Relaxed surfaces of Ni7Ge (Fm-3m)

Miller indices refer to the conventional cell with roughly a = 7.1 Å. A slab's termination, or an adsorbate's site, needn't be the most stable one. Unless it was free, the lattice is the bulk crystal's, which may come from another functional.

A (111) slab (3 Ge and 21 Ni atoms, net moment 12.1 μB), relaxed in r2SCAN with the first 8 atoms held:
24
Lattice="4.9639 0 0 -2.4819 4.2988 0 0 0 24.1125" pbc="T T F"
Ni 1.241 0.716 11.043
Ni 3.723 0.716 11.043
Ni 0 2.866 11.043
Ni 2.482 2.866 11.043
Ge 0 0 13.069
Ni 2.482 0 13.069
Ni -1.241 2.149 13.069
Ni 1.241 2.149 13.069
Ni 0 0 7.018
Ni -1.234 2.153 7.02
Ni 1.234 2.153 7.02
Ni 0 4.291 7.02
Ni 0 1.431 9.021
Ge 2.482 1.433 9.028
Ni -1.242 3.583 9.021
Ni 1.242 3.583 9.021
Ni 0 1.438 15.09
Ni 2.482 1.433 15.1
Ni -1.236 3.58 15.09
Ni 1.236 3.58 15.09
Ni 1.244 0.718 17.072
Ni 3.72 0.718 17.072
Ni 2.482 2.863 17.072
Ge 0 2.866 17.212

A (331) slab (7 Ge and 49 Ni atoms, net moment 28 μB), relaxed in r2SCAN with the first 24 atoms held:
56
Lattice="4.9639 0 0 2.4819 10.8185 0 0 0 26.0587" pbc="T T F"
Ni 2.482 4.555 11.016
Ge 4.964 4.555 11.016
Ni 3.723 9.964 11.016
Ni 6.205 9.964 11.016
Ni 2.482 1.139 11.821
Ni 4.964 1.139 11.821
Ni 3.723 6.548 11.821
Ni 6.205 6.548 11.821
Ni 1.241 3.132 12.627
Ni 3.723 3.132 12.627
Ge 2.482 8.541 12.627
Ni 4.964 8.541 12.627
Ni 2.482 5.125 13.432
Ni 4.964 5.125 13.432
Ni 3.723 10.534 13.432
Ni 6.205 10.534 13.432
Ge 2.482 1.708 14.237
Ni 4.964 1.708 14.237
Ni 3.723 7.117 14.237
Ni 6.205 7.117 14.237
Ni 1.241 3.701 15.042
Ni 3.723 3.701 15.042
Ni 2.482 9.11 15.042
Ni 4.964 9.11 15.042
Ni 2.482 0.055 7.184
Ni 4.964 0.053 7.178
Ni 1.236 2.045 7.85
Ni 3.728 2.045 7.85
Ni 2.482 3.996 8.637
Ni 4.964 3.988 8.629
Ni 3.712 9.353 8.625
Ni 6.216 9.353 8.625
Ni 4.964 0.559 9.411
Ni 3.712 5.98 9.407
Ni 6.216 5.98 9.407
Ge 2.482 0.562 9.456
Ni 1.241 2.564 10.226
Ni 3.723 2.564 10.226
Ni 2.482 7.946 10.165
Ni 4.964 7.944 10.168
Ni 1.232 0.269 15.827
Ni 3.732 0.269 15.827
Ni 2.482 5.701 15.889
Ge 4.964 5.74 15.994
Ni 2.482 2.24 16.596
Ni 4.964 2.265 16.642
Ni 3.721 7.729 16.624
Ni 6.207 7.729 16.624
Ni 1.244 4.211 17.424
Ni 3.72 4.211 17.424
Ni 4.964 9.685 17.408
Ge 2.482 9.623 17.547
Ni 1.236 0.811 18.189
Ni 3.728 0.811 18.189
Ni 4.964 2.776 18.941
Ge 2.482 2.755 18.967

A (110) slab (5 Ge and 35 Ni atoms, net moment 19.8 μB), relaxed in r2SCAN with the first 12 atoms held:
40
Lattice="4.9639 0 0 0 7.02 0 0 0 26.3897" pbc="T T F"
Ni 0 0 11.954
Ni 2.482 0 11.954
Ge 0 3.51 11.954
Ni 2.482 3.51 11.954
Ni 1.241 1.755 13.195
Ni 3.723 1.755 13.195
Ni 1.241 5.265 13.195
Ni 3.723 5.265 13.195
Ni 0 0 14.436
Ge 2.482 0 14.436
Ni 0 3.51 14.436
Ni 2.482 3.51 14.436
Ni 0 0 7.153
Ni 2.482 0 7.172
Ni 1.23 1.778 8.256
Ni 3.734 1.778 8.256
Ni 1.23 5.242 8.256
Ni 3.734 5.242 8.256
Ni 0 3.51 9.418
Ni 2.482 3.51 9.421
Ni 0 0 9.503
Ge 2.482 0 9.528
Ni 1.241 1.772 10.718
Ni 3.723 1.772 10.718
Ni 1.241 5.248 10.718
Ni 3.723 5.248 10.718
Ni 1.236 1.778 15.668
Ni 3.728 1.778 15.668
Ni 1.236 5.242 15.668
Ni 3.728 5.242 15.668
Ni 2.482 0 16.846
Ni 0 0 16.912
Ni 2.482 3.51 16.958
Ge 0 3.51 17.056
Ni 1.245 1.726 18.112
Ni 3.719 1.726 18.112
Ni 1.245 5.294 18.112
Ni 3.719 5.294 18.112
Ni 0 0 19.274
Ge 2.482 0 19.297

A (100) slab (3 Ge and 21 Ni atoms, net moment 11.6 μB), relaxed in r2SCAN with the first 8 atoms held:
24
Lattice="4.9639 0 0 0 4.9639 0 0 0 22.755" pbc="T T F"
Ni 1.241 1.241 10.5
Ni 3.723 1.241 10.5
Ni 1.241 3.723 10.5
Ni 3.723 3.723 10.5
Ge 0 0 12.255
Ni 2.482 0 12.255
Ni 0 2.482 12.255
Ni 2.482 2.482 12.255
Ni 1.246 1.246 7.059
Ni 3.718 1.246 7.059
Ni 1.246 3.718 7.059
Ni 3.718 3.718 7.059
Ni 0 0 8.698
Ni 2.482 0 8.741
Ni 0 2.482 8.741
Ge 2.482 2.482 8.757
Ni 1.244 1.244 14.011
Ni 3.72 1.244 14.011
Ni 1.244 3.72 14.011
Ni 3.72 3.72 14.011
Ni 0 0 15.658
Ni 2.482 0 15.711
Ni 0 2.482 15.711
Ge 2.482 2.482 15.818
